Relaxed surfaces of KYZrO4 (P-421m)

Miller indices refer to the conventional cell with roughly a = 5.7 Å, c = 13.0 Å. A slab's termination, or an adsorbate's site, needn't be the most stable one. Unless it was free, the lattice is the bulk crystal's, which may come from another functional.

A (001) slab (4 K, 16 O, 4 Y and 4 Zr atoms), relaxed in PBEsol:
28
Lattice="5.6719 0 0 0 5.6719 0 0 0 26.2749" pbc="T T F"
K 4.202 1.366 7.792
K 1.47 4.306 7.792
O 1.249 1.587 8.14
O 4.423 4.085 8.14
Zr 1.363 1.473 10.036
Zr 4.309 4.199 10.036
O 2.836 0 10.103
O 0 0 10.594
O 2.836 2.836 10.594
O 0 2.836 10.837
Y 4.058 1.222 11.895
Y 1.614 4.45 11.895
O 1.838 0.998 12.428
O 3.834 4.674 12.428
O 4.674 1.838 13.847
O 0.998 3.834 13.847
Y 1.222 1.614 14.38
Y 4.45 4.058 14.38
O 2.836 0 15.438
O 0 0 15.68
O 2.836 2.836 15.68
Zr 4.199 1.363 16.239
O 0 2.836 16.172
Zr 1.473 4.309 16.239
O 4.085 1.249 18.135
O 1.587 4.423 18.135
K 1.366 1.47 18.483
K 4.306 4.202 18.483

A (211) slab (20 K, 80 O, 20 Y and 20 Zr atoms), relaxed in PBEsol with the first 50 atoms held:
140
Lattice="12.6828 0 0 -5.0731 13.2554 0 0 0 28.0027" pbc="T T F"
Y 5.971 0.375 11.791
Zr 9.434 4.855 12.094
Zr 6.95 11.808 12.136
Y 3.259 2.989 12.215
K 0.759 9.582 12.533
O -3.805 12.463 12.575
O 6.895 9.976 12.662
O 2.537 11.976 12.67
O 10.073 2.554 12.759
O 5.073 4.433 12.849
O -1.268 4.92 12.754
Y 9.248 0.584 12.863
O 0.877 6.982 13.08
K 6.934 7.345 13.054
Zr -1.876 12.021 13.228
O 2.984 1.229 13.399
Zr 0.712 5.107 13.39
O -1.821 10.125 13.429
O 7.163 1.257 13.542
O 0.073 2.725 13.637
K 4.314 9.809 13.696
O 0 12.706 13.82
O 6.341 12.951 13.772
Y 6.887 3.333 13.978
O 2.537 4.43 14.141
O 8.878 4.675 14.093
K -1.861 7.54 14.054
O 4.196 7.194 14.166
Y 0.898 0.86 14.281
Zr 4.361 5.34 14.584
Zr 1.876 12.294 14.626
Y 10.868 3.475 14.704
K 8.369 10.068 15.023
O 3.805 12.949 15.065
O 5 3.04 15.249
O 6.341 5.405 15.243
O 1.821 10.461 15.151
O -2.537 12.461 15.16
O 0 4.918 15.338
Y 4.175 1.069 15.353
K 1.861 7.831 15.544
O 8.487 7.468 15.57
Zr 5.733 12.507 15.718
O 10.593 1.715 15.888
Zr 8.322 5.593 15.879
O 5.788 10.611 15.919
O 2.089 1.743 16.032
O 7.683 3.211 16.127
K -0.759 10.295 16.186
O 6.341 0.181 16.262
O 10.086 5.157 7.729
O 0.278 11.343 7.771
O 6.797 12.347 7.792
O 3.044 3.713 7.969
K 4.337 5.921 8.016
Y 1.844 12.693 8.121
O 7.885 9.255 8.381
Zr 8.199 11.11 8.362
O 9.674 1.866 8.508
Zr 10.745 3.623 8.496
O 6.292 1.35 8.575
K 1.478 8.775 8.679
K 8.293 6.663 8.804
O -2.636 11.933 8.846
O 3.747 11.98 8.847
Y 4.505 2.572 9.093
O 6.276 4.032 9.126
O 1.759 6.218 9.211
O -0.093 3.614 9.27
Y 5.568 13.241 9.262
Zr 1.872 4.31 9.45
Zr -0.741 11.273 9.479
Y 7.855 2.531 9.787
O -0.749 9.466 10.03
K 5.817 9.191 10.083
O 1.202 11.99 10.153
O 2.561 2.02 10.256
O 7.748 11.47 10.258
O 10.047 3.868 10.358
O 3.796 4.463 10.43
K -0.7 6.706 10.375
Y 1.731 0.085 10.499
O 5.86 6.704 10.625
O 12.214 0.817 10.794
O 3.164 9.572 10.827
Zr 3.159 11.475 10.768
O 8.092 0.739 10.921
Zr 5.763 4.82 10.919
O 5.245 2.272 11.196
K -3.27 9.28 11.191
O -1.29 12.457 11.224
O 5.064 12.153 11.327
Y -0.689 2.879 11.496
K 3.129 7.01 11.5
O 1.285 4.157 11.617
O 9.305 6.705 11.646
O 7.567 4.014 11.678
Y 1.844 3.871 16.234
O 7.679 13.045 16.165
K 5.775 8.024 16.466
O 10.177 5.008 16.68
O 3.793 5.094 16.658
Y 8.358 1.287 16.761
O -0.733 7.67 16.844
Zr -3.176 12.629 17.129
Y 5.815 3.884 17.16
Zr -0.585 5.798 17.193
O -1.284 13.209 17.433
O 0.062 3.436 17.514
Y 12.087 1.394 17.624
O 1.411 5.703 17.67
O 7.641 5.44 17.829
O -3.328 10.828 17.788
O 5.354 13.126 17.843
O 5.11 2.115 17.998
K 9.454 8.264 17.98
Zr 0.694 13.021 18.332
O 0.427 11.14 18.532
O 1.317 0.649 18.633
K 6.64 10.663 18.59
O 7.723 0.207 18.724
O 8.772 2.547 18.688
Zr 3.213 5.493 18.742
Y 9.467 4.505 18.879
O 6.911 8.102 18.91
K 1.322 8.775 18.871
Y 3.334 1.629 19.014
O 5.221 5.104 19.056
O -1.165 5.363 19.153
O 2.402 3.703 19.523
Zr 6.813 6.297 19.471
O 3.123 7.15 19.545
Zr 9.549 0.914 19.587
O 11.374 2.162 19.605
Y 0.178 3.743 19.578
K -1.669 11.299 19.95
O 4.658 0.316 20.042
O 8.38 5.606 20.38
O 9.108 0.624 21.348
K 6.689 1.176 21.423

A (111) slab (12 K, 48 O, 12 Y and 12 Zr atoms), relaxed in PBEsol with the first 31 atoms held:
84
Lattice="8.0213 0 0 4.0107 13.6146 0 0 0 26.7833" pbc="T T F"
O 6.016 13.561 11.338
O 4.011 7.645 11.613
O 8.021 7.645 11.613
Y 10.027 8.965 11.728
K 3.879 2.166 12.022
K 8.153 2.166 12.022
O 6.016 10.924 12.005
Y 6.016 8.801 12.26
O 3.754 4.705 12.805
O 8.278 4.705 12.805
O 10.027 10.576 13.135
O 4.011 12.496 13.108
O 8.021 12.496 13.108
Zr 10.027 13.054 13.194
Zr 3.929 6.52 13.364
Zr 8.103 6.52 13.364
O 6.016 6.58 13.383
Zr 6.016 13.005 13.351
O 6.016 1.305 13.587
O 10.027 7.293 13.603
O 2.005 1.154 14.077
O 4.602 8.8 14.067
O 7.43 8.8 14.067
K 6.016 3.808 14.489
Y 3.732 10.667 14.643
Y 8.3 10.667 14.643
K 2.005 3.73 14.741
O 6.016 11.666 14.951
O 10.027 12.379 15.171
O 4.011 6.463 15.445
O 8.021 6.463 15.445
O 4.079 8.962 7.874
O 7.953 8.962 7.874
K 4.086 3.457 8.04
K 7.946 3.457 8.04
O 10.027 12.015 8.005
Y 6.016 9.888 8.275
O 6.016 1.896 8.403
Y 10.027 9.956 8.492
Zr 6.016 0.081 9.048
O 4.236 5.776 9.167
O 7.796 5.776 9.167
O 6.016 11.768 9.255
Zr 2.005 0.483 9.423
O 2.005 2.413 9.375
O 0.032 0.05 9.467
O 3.979 0.05 9.467
Zr 4.048 7.634 9.478
Zr 7.984 7.634 9.478
O 10.027 7.761 9.596
O 6.016 8.397 9.855
O 3.403 10.002 10.295
O 8.629 10.002 10.295
K 2.005 5.001 10.542
Y 4.243 11.862 10.849
Y 7.789 11.862 10.849
K 6.016 5.095 10.917
O 10.027 12.902 11.098
Y 6.016 7.88 15.548
O 10.027 9.776 15.843
K 4.129 0.979 15.871
K 7.903 0.979 15.871
Y 10.027 7.71 16.132
O 4.127 3.695 16.834
O 7.905 3.695 16.834
O 6.016 9.496 16.844
O 3.995 11.449 16.879
O 8.037 11.449 16.879
Zr 6.016 11.959 17.084
Zr 10.027 12.014 17.232
O 2.005 0.226 17.27
Zr 4.053 5.6 17.26
Zr 7.979 5.6 17.26
O 2.005 5.521 17.566
O 3.675 7.762 17.649
O 8.357 7.762 17.649
O 6.016 0.219 17.743
O 6.016 5.828 17.787
K 2.005 2.682 18.058
K 6.016 2.68 18.312
Y 4.149 9.725 18.263
Y 7.883 9.725 18.263
O 10.027 10.511 18.664
O 6.016 10.881 18.912

A (100) slab (8 K, 32 O, 8 Y and 8 Zr atoms), relaxed in PBEsol with the first 24 atoms held:
56
Lattice="5.6719 0 0 0 13.0104 0 0 0 26.9038" pbc="T T F"
O 4.672 12.299 11.616
Y 1.221 11.768 11.837
O 1.237 4.996 11.853
K 1.325 7.653 11.941
Zr 1.36 3.097 11.976
K 4.161 5.357 12.127
Zr 4.196 9.914 12.092
Y 4.057 1.243 12.231
O 4.073 8.014 12.215
O 1.836 0.711 12.452
O 0 2.538 13.452
O 2.836 3.034 13.452
O 0 10.472 13.452
O 2.836 10.722 13.452
O 3.836 0.711 14.452
Y 1.615 1.243 14.673
O 1.599 8.014 14.689
K 1.511 5.357 14.777
Zr 1.476 9.914 14.812
Zr 4.312 3.097 14.928
K 4.347 7.653 14.963
O 4.435 4.996 15.051
Y 4.451 11.768 15.067
O 1 12.299 15.288
O 0.575 2.65 8.118
O 5.274 10.294 8.182
O 3.722 0.859 8.667
K 1.494 5.243 8.892
K 4.264 7.623 8.959
O 1.567 7.985 9.012
Zr 4.548 2.835 9.099
O 4.193 4.704 9.067
Zr 1.241 9.847 9.181
Y 1.655 1.247 9.253
Y 4.478 11.891 9.391
O 1.012 12.242 9.61
O 2.944 10.488 10.437
O 2.856 2.54 10.623
O 5.633 2.182 10.713
O 0.193 9.893 10.852
O 2.716 2.623 16.129
O 2.929 10.523 16.159
O 0.029 10.049 16.335
O 5.555 2.336 16.467
Y 1.221 11.771 17.47
O 1.26 4.922 17.629
Y 3.974 1.226 17.708
Zr 1.57 3.056 17.727
O 4.699 12.134 17.694
O 1.877 0.763 17.826
K 1.276 7.743 17.84
Zr 3.955 9.981 17.816
K 4.201 5.382 17.908
O 4.135 8.088 17.865
O 2.28 10.356 18.746
O 3.261 2.927 18.774

A (110) slab (12 K, 48 O, 12 Y and 12 Zr atoms), relaxed in PBEsol with the first 28 atoms held:
84
Lattice="8.0213 0 0 0 13.0104 0 0 0 26.1781" pbc="T T F"
O 6.016 0.711 11.791
O 2.005 4.996 12.126
Y 2.005 11.768 12.104
Zr 2.005 3.097 12.3
K 2.005 7.653 12.25
O 0 2.538 12.382
O 4.011 2.538 12.382
O 0 10.472 12.382
O 4.011 10.472 12.382
Zr 6.016 3.097 12.464
K 6.016 7.653 12.514
O 6.016 4.996 12.638
Y 6.016 11.768 12.661
O 2.005 0.711 12.974
Y 0.279 1.243 14.387
Y 3.732 1.243 14.387
O 6.016 2.288 14.387
O 2.005 3.034 14.387
K 0.132 5.357 14.387
K 3.879 5.357 14.387
O 0.256 8.014 14.387
O 3.754 8.014 14.387
Zr 0.082 9.914 14.387
Zr 3.929 9.914 14.387
O 6.016 9.976 14.387
O 2.005 10.722 14.387
O 4.602 12.299 14.387
O 7.43 12.299 14.387
O 2.005 0.773 7.833
O 6.016 5.054 8.26
K 6.016 7.571 8.327
Zr 2.005 2.818 8.426
Zr 6.016 3.187 8.399
O 2.005 4.753 8.449
O 4.089 10.654 8.359
O 7.943 10.654 8.359
O 4.075 2.637 8.54
O 7.957 2.637 8.54
Y 6.016 11.693 8.471
K 2.005 7.39 8.577
Y 2.005 11.926 8.699
O 6.016 0.699 8.952
K 4.05 5.24 10.232
K 7.982 5.24 10.232
O 4.204 8.021 10.202
O 7.828 8.021 10.202
Zr 4.043 9.935 10.313
Zr 7.989 9.935 10.313
Y 4.283 1.277 10.371
Y 7.749 1.277 10.371
O 2.005 2.272 10.388
O 6.016 3.058 10.401
O 2.005 9.987 10.373
O 6.016 10.717 10.424
O 0.591 12.322 10.42
O 3.42 12.322 10.42
O 2.005 0.757 15.832
Y 6.016 11.76 16.189
O 0.01 2.618 16.331
O 4 2.618 16.331
O 6.016 5.022 16.337
K 6.016 7.801 16.294
Zr 6.016 3.101 16.359
O 4.024 10.315 16.394
O 8.008 10.315 16.394
Zr 2.005 3.158 16.489
K 2.005 7.767 16.583
Y 2.005 11.781 16.685
O 2.005 5.054 16.791
O 6.016 0.764 16.877
O 0.31 12.312 18.036
O 3.7 12.312 18.036
Y 4.151 1.3 18.132
Y 7.881 1.3 18.132
O 2.005 2.223 18.325
K 4.158 5.55 18.308
K 7.874 5.55 18.308
O 4.185 8.098 18.298
O 7.847 8.098 18.298
Zr 4.059 9.98 18.363
Zr 7.973 9.98 18.363
O 6.016 10.607 18.448
O 6.016 2.724 18.456
O 2.005 10.16 18.485

A (210) slab (20 K, 80 O, 20 Y and 20 Zr atoms), relaxed in PBEsol with the first 52 atoms held:
140
Lattice="12.6828 0 0 0 13.0104 0 0 0 28.2428" pbc="T T F"
Y 0.722 1.243 11.955
O 0.715 8.014 11.976
O 6.732 4.996 12.138
K 0.676 5.357 12.094
Zr 0.66 9.914 12.141
Y 6.711 11.768 12.131
Zr 6.898 3.097 12.193
K 6.85 7.653 12.177
O 7.537 0.711 12.406
O 0.447 12.299 12.78
O 2.537 2.538 12.853
O 8.878 3.034 12.853
O 2.537 10.472 12.853
O 8.878 10.722 12.853
O 4.626 12.299 12.926
O 10.219 0.711 13.3
Zr 10.858 3.097 13.513
K 10.905 7.653 13.529
O 11.023 4.996 13.568
K 4.397 5.357 13.612
Zr 4.413 9.914 13.565
Y 11.045 11.768 13.575
O 4.358 8.014 13.73
Y 4.351 1.243 13.751
O 0 2.288 14.121
O 6.341 2.538 14.121
O 0 9.976 14.121
O 6.341 10.472 14.121
Y 8.332 1.243 14.491
O 8.325 8.014 14.512
K 8.286 5.357 14.63
Zr 1.825 3.097 14.73
O 1.659 4.996 14.675
K 1.777 7.653 14.714
Zr 8.27 9.914 14.678
Y 1.638 11.768 14.667
O 2.464 0.711 14.943
O 8.057 12.299 15.317
O 10.146 2.538 15.39
O 3.805 3.034 15.39
O 10.146 10.472 15.39
O 3.805 10.722 15.39
O 12.236 12.299 15.463
O 5.146 0.711 15.837
Zr 5.785 3.097 16.05
O 5.95 4.996 16.105
K 12.007 5.357 16.149
K 5.832 7.653 16.066
Zr 12.023 9.914 16.102
Y 5.971 11.768 16.112
Y 11.961 1.243 16.288
O 11.968 8.014 16.267
O 0.412 2.666 7.933
O 7.636 4.347 7.914
O 6.849 10.366 7.901
O 0.84 12.012 8.009
O 7.343 0.853 8.148
K 8.158 8.032 8.129
O 1.219 8.589 8.12
K 1.656 5.048 8.293
Zr 8.268 2.671 8.403
Zr 1.86 10.308 8.429
Y 1.586 1.09 8.749
Y 8.222 11.777 8.667
O 3.753 2.23 9.024
O 10.039 10.326 8.957
O 3.742 10.442 9.085
O 10.045 2.525 9.219
Zr 12.006 3.121 9.537
K 5.796 5.366 9.479
K 11.949 7.676 9.534
O 5.872 7.993 9.528
Zr 5.724 9.894 9.477
Y 5.619 1.253 9.608
O 11.969 5.04 9.644
Y 11.792 11.774 9.615
O 12.451 0.741 9.974
O 5.556 12.272 10.194
O 9.685 12.512 10.219
O 7.464 2.557 10.254
O 1.216 10.666 10.298
O 1.245 2.937 10.43
O 7.575 10.532 10.429
O 2.527 0.558 10.767
O 3.41 4.948 10.761
Zr 3.205 3.044 10.866
K 3.365 7.659 10.891
Zr 9.488 9.939 10.941
K 9.618 5.318 11.031
O 9.483 8.038 11.003
Y 3.473 11.687 11.084
Y 9.498 1.33 11.256
O 11.41 10.524 11.537
O 5.053 2.262 11.596
O 11.42 2.609 11.599
O 5.064 9.985 11.582
O 7.381 9.849 16.564
O 1.276 10.451 16.634
O 7.604 2.289 16.701
O 1.242 2.595 16.666
Y 3.279 1.34 17.035
K 3.204 5.296 17.236
O 3.178 7.993 17.18
O 10.137 0.626 17.292
Zr 3.157 9.89 17.264
Y 9.205 11.716 17.345
Zr 9.444 3.05 17.377
K 9.506 7.68 17.39
O 9.319 4.969 17.461
O 5.037 2.586 17.878
O 11.489 10.713 17.916
O 2.87 12.439 17.88
O 5.033 10.542 18.003
O 11.411 2.925 18.068
O 7.105 12.166 18.103
O 0.082 0.764 18.508
Zr 6.998 9.8 18.497
Zr 0.764 3.019 18.554
Y 0.782 11.678 18.622
O 0.694 4.919 18.703
K 0.713 7.742 18.719
Y 6.902 1.359 18.837
O 8.931 9.846 18.767
K 6.874 5.317 18.876
O 6.474 8.021 18.876
O 2.573 2.35 19.106
O 8.963 2.224 19.181
O 2.544 10.231 19.215
Y 10.681 0.882 19.361
Y 4.114 11.881 19.45
O 4.248 4.928 19.645
K 10.928 5.6 19.623
O 9.729 12.102 19.648
O 4.961 0.7 19.834
Zr 4.483 3.05 19.798
K 4.137 7.467 19.756
O 11.123 8.309 19.82
Zr 10.806 10.217 19.782
O 6.378 2.977 20.193
O 12.414 11.202 20.389

A (201) slab (16 K, 64 O, 16 Y and 16 Zr atoms), relaxed in PBEsol with the first 40 atoms held:
112
Lattice="5.6719 0 0 0 26.6318 0 0 0 26.3548" pbc="T T F"
Zr 1.476 22.109 11.076
Zr 4.196 8.768 11.189
O 4.672 11.2 11.232
Y 1.221 10.634 11.335
O 3.836 25.906 11.535
Y 4.451 23.866 11.72
Y 1.615 26.378 11.864
O 1 24.338 12.049
Y 4.057 12.978 12.249
O 1.836 12.412 12.352
Zr 1.36 14.844 12.395
Zr 4.312 1.503 12.508
O 0 21.855 12.531
O 0 9.024 12.637
O 2.836 22.34 12.637
O 2.836 9.268 12.69
O 1.237 16.726 12.679
K 1.511 3.744 12.842
O 4.435 3.333 13.033
K 4.161 17.021 13.024
O 1.599 6.359 13.322
K 1.325 19.303 13.331
K 4.347 5.948 13.513
O 0 0.424 13.665
O 2.836 0.668 13.718
O 0 13.984 13.718
O 4.073 19.598 13.676
Zr 1.476 8.189 13.847
O 2.836 14.469 13.824
Zr 4.196 21.48 13.96
O 4.672 23.912 14.003
Y 1.221 23.346 14.106
O 3.836 11.986 14.306
Y 4.451 9.946 14.491
Y 1.615 12.458 14.635
O 1 10.418 14.82
Y 4.057 25.69 15.02
O 1.836 25.124 15.123
Zr 1.36 0.924 15.166
Zr 4.312 14.215 15.279
K 4.201 8.282 6.506
O 1.732 8.507 7.032
O 3.944 22.131 7.223
O 5.092 10.482 7.514
K 1.568 21.196 7.748
Y 1.03 26.51 7.762
O 2.521 1.484 8.143
O 4.756 25.335 8.07
Zr 1.147 9.784 8.258
O 5.512 1.451 8.376
O 2.181 15.449 8.535
Zr 4.282 23.409 8.541
O 4.682 13.582 8.632
O 1.783 11.768 8.976
Y 4.03 11.413 9.057
Y 1.087 13.783 9.237
Y 3.92 0.363 9.472
Zr 3.892 15.325 9.527
Zr 1.302 2.258 9.618
O 1.764 26.089 9.615
O 2.797 9.609 9.841
O 0.028 22.778 9.774
O 1.185 4.131 9.896
O 0.102 9.168 9.861
O 4.341 17.137 9.972
K 1.332 17.62 9.977
O 2.976 23.119 10.006
K 4.135 4.379 10.248
O 1.647 20.294 10.441
K 1.34 6.664 10.472
K 4.322 19.863 10.623
O 2.752 14.394 10.92
O 0.067 1.328 11.037
O 2.843 1.767 10.984
O 4.09 6.89 10.997
O 5.536 14.496 10.977
O 2.903 8.364 15.317
O 1.254 2.802 15.358
O 0.007 7.925 15.37
O 2.7 21.828 15.378
O 5.588 21.93 15.435
K 1.486 16.461 15.732
K 4.175 3.028 15.882
O 4.483 16.03 15.914
K 1.299 5.313 16.107
O 0.14 13.204 16.349
K 4.168 18.704 16.378
O 1.505 19.187 16.383
O 5.633 0.083 16.514
O 2.938 0.524 16.494
O 4.021 5.561 16.459
O 2.864 13.546 16.581
Zr 4.138 7.434 16.737
O 4.6 10.235 16.74
Zr 1.056 20.999 16.828
Y 1.084 9.329 16.883
Y 3.923 22.541 17.118
Y 1.194 24.911 17.298
O 4.619 24.556 17.379
O 1.846 22.742 17.723
Zr 1.446 12.915 17.814
O 5.017 20.875 17.82
O 2.676 8.241 17.979
Zr 3.983 26.54 18.097
O 5.357 8.208 18.211
O 1.92 10.988 18.285
Y 3.866 9.814 18.593
K 4.404 15.127 18.607
O 2.256 25.842 18.841
O 1.108 14.192 19.131
O 4.568 1.184 19.323
K 1.365 1.41 19.849
